Relaxed structures from a DFT study of gaseous Si(vinyl)Cl; name: chloro(vinyl)silicon

They can include metastable forms and fragments. An ion may have rearranged or come apart. Learned potentials proposed many of the starting structures.

The neutral form of Si(vinyl)Cl (2 C, 1 Cl, 3 H and 1 Si atoms, singlet), relaxed in ωB97X-D3(BJ):
7
pbc="F F F"
Si 0.122 1.3 -1.088
C -0.131 -1.209 -0.082
C 0.012 0.063 0.304
H -0.209 -2.039 0.617
H -0.176 -1.473 -1.138
H 0.055 0.304 1.363
Cl 0.327 3.054 0.025

The cation of Si(vinyl)Cl (2 C, 1 Cl, 3 H and 1 Si atoms, charge +1, doublet), relaxed in ωB97X-D3(BJ):
7
pbc="F F F"
Si 0.137 1.358 -0.842
C -0.14 -1.246 -0.111
C 0.006 0.003 0.353
H -0.222 -2.088 0.571
H -0.183 -1.479 -1.171
H 0.05 0.243 1.413
Cl 0.353 3.209 -0.213

The anion of Si(vinyl)Cl (2 C, 1 Cl, 3 H and 1 Si atoms, charge -1, doublet), relaxed in ωB97X-D3(BJ):
7
pbc="F F F"
Si 0.802 -0.123 1.801
C -0.421 -0.013 -0.882
C -0.127 -0.649 0.276
H -0.096 1.009 -1.053
H -0.988 -0.49 -1.681
H -0.498 -1.679 0.359
Cl 1.328 1.945 1.181
